Relaxed surfaces of ScAu2Ga (P4/mmm)

Miller indices refer to the conventional cell with roughly a = 3.4 Å, c = 6.3 Å. A slab's termination, or an adsorbate's site, needn't be the most stable one. Unless it was free, the lattice is the bulk crystal's, which may come from another functional.

A (001) slab (8 Au, 4 Ga and 4 Sc atoms), relaxed in RPBE:
16
Lattice="4.9859 0 0 0 4.9859 0 0 0 27.393" pbc="T T F"
Ga 0 0 7.695
Au 2.493 0 8.926
Au 0 2.493 8.926
Sc 2.493 2.493 10.492
Sc 0 0 10.602
Au 2.493 0 12.084
Au 0 2.493 12.084
Ga 2.493 2.493 13.65
Ga 0 0 13.743
Au 2.493 0 15.309
Au 0 2.493 15.309
Sc 2.493 2.493 16.791
Sc 0 0 16.901
Au 2.493 0 18.467
Au 0 2.493 18.467
Ga 2.493 2.493 19.698

A (001) slab with H added as an adsorbate (16 Au, 8 Ga, 1 H and 8 Sc atoms), relaxed in RPBE with the first 18 atoms held:
33
Lattice="4.9859 4.9859 0 -4.9859 4.9859 0 0 0 27.393" pbc="T T F"
Ga 0 0 6.445
Ga 0 4.986 6.445
Au 0 2.493 7.676
Au -2.493 4.986 7.676
Au 2.493 4.986 7.676
Au 0 7.479 7.676
Sc -2.493 2.493 9.242
Sc 2.493 2.493 9.242
Sc 0 0 9.352
Sc 0 4.986 9.352
Au 0 2.493 10.834
Au -2.493 4.986 10.834
Au 2.493 4.986 10.834
Au 0 7.479 10.834
Ga -2.493 2.493 12.4
Ga 2.493 2.493 12.4
Ga 0 0 12.493
Ga 0 4.986 12.493
Au 0.029 2.548 14.069
Au 2.433 4.948 14.07
Au -2.444 5.022 14.07
Au -0.045 7.423 14.072
Sc 2.486 7.478 15.504
Sc 2.485 2.492 15.623
Sc 4.98 4.986 15.553
Sc -0.006 4.985 15.714
Au -0.022 2.433 17.175
Au -2.559 4.968 17.175
Au 2.546 5.001 17.175
Au 0.01 7.538 17.176
Ga 2.489 2.492 18.418
Ga 2.488 7.477 18.419
H -2.485 7.476 19.991

A (001) slab with H added as an adsorbate (16 Au, 8 Ga, 1 H and 8 Sc atoms), relaxed in RPBE with the first 18 atoms held:
33
Lattice="4.9859 4.9859 0 -4.9859 4.9859 0 0 0 27.393" pbc="T T F"
Ga 0 0 6.445
Ga 0 4.986 6.445
Au 0 2.493 7.676
Au -2.493 4.986 7.676
Au 2.493 4.986 7.676
Au 0 7.479 7.676
Sc -2.493 2.493 9.242
Sc 2.493 2.493 9.242
Sc 0 0 9.352
Sc 0 4.986 9.352
Au 0 2.493 10.834
Au -2.493 4.986 10.834
Au 2.493 4.986 10.834
Au 0 7.479 10.834
Ga -2.493 2.493 12.4
Ga 2.493 2.493 12.4
Ga 0 0 12.493
Ga 0 4.986 12.493
Au -0.102 2.391 14.072
Au -2.606 4.914 14.068
Au 2.595 5.088 14.072
Au 0.072 7.592 14.068
Sc 2.479 2.507 15.427
Sc -0.015 5.001 15.458
Sc -2.49 2.49 15.706
Sc -0.012 0.012 15.818
Au 0.118 2.663 17.174
Au 2.323 4.868 17.174
Au -2.341 5.068 17.178
Au -0.082 7.327 17.178
H -1.316 1.316 17.287
Ga -2.482 7.468 18.443
Ga -2.926 2.926 18.674

A (001) slab with S added as an adsorbate (16 Au, 8 Ga, 1 S and 8 Sc atoms), relaxed in RPBE with the first 18 atoms held:
33
Lattice="4.9859 4.9859 0 -4.9859 4.9859 0 0 0 27.393" pbc="T T F"
Ga 0 0 6.445
Ga 0 4.986 6.445
Au 0 2.493 7.676
Au -2.493 4.986 7.676
Au 2.493 4.986 7.676
Au 0 7.479 7.676
Sc -2.493 2.493 9.242
Sc 2.493 2.493 9.242
Sc 0 0 9.352
Sc 0 4.986 9.352
Au 0 2.493 10.834
Au -2.493 4.986 10.834
Au 2.493 4.986 10.834
Au 0 7.479 10.834
Ga -2.493 2.493 12.4
Ga 2.493 2.493 12.4
Ga 0 0 12.493
Ga 0 4.986 12.493
Au 0 2.329 14.081
Au -2.657 4.986 14.081
Au 2.657 4.986 14.081
Au 0 7.642 14.081
Sc 0 4.986 15.405
Sc -2.493 2.493 15.514
Sc 2.493 2.493 15.514
Sc 0 0 15.982
Au 0 2.812 17.185
Au -2.174 4.986 17.185
Au 2.174 4.986 17.185
Au 0 7.16 17.185
S 0 0 18.368
Ga -2.493 2.493 18.525
Ga 2.493 2.493 18.525

A (001) slab (16 Au, 8 Ga and 8 Sc atoms), relaxed in RPBE with the first 18 atoms held:
32
Lattice="4.9859 4.9859 0 -4.9859 4.9859 0 0 0 27.393" pbc="T T F"
Ga 0 0 6.445
Ga 0 4.986 6.445
Au 0 2.493 7.676
Au -2.493 4.986 7.676
Au 2.493 4.986 7.676
Au 0 7.479 7.676
Sc -2.493 2.493 9.242
Sc 2.493 2.493 9.242
Sc 0 0 9.352
Sc 0 4.986 9.352
Au 0 2.493 10.834
Au -2.493 4.986 10.834
Au 2.493 4.986 10.834
Au 0 7.479 10.834
Ga -2.493 2.493 12.4
Ga 2.493 2.493 12.4
Ga 0 0 12.493
Ga 0 4.986 12.493
Au 0.004 2.469 14.068
Au -2.497 4.968 14.068
Au 2.517 4.982 14.068
Au 0.018 7.483 14.068
Sc -2.483 2.483 15.545
Sc -2.483 7.469 15.534
Sc 0.011 4.975 15.639
Sc -4.975 4.975 15.678
Au 0.013 2.501 17.219
Au -2.462 4.977 17.22
Au 2.485 4.973 17.219
Au 0.009 7.448 17.22
Ga -2.48 2.48 18.433
Ga -2.483 7.469 18.43
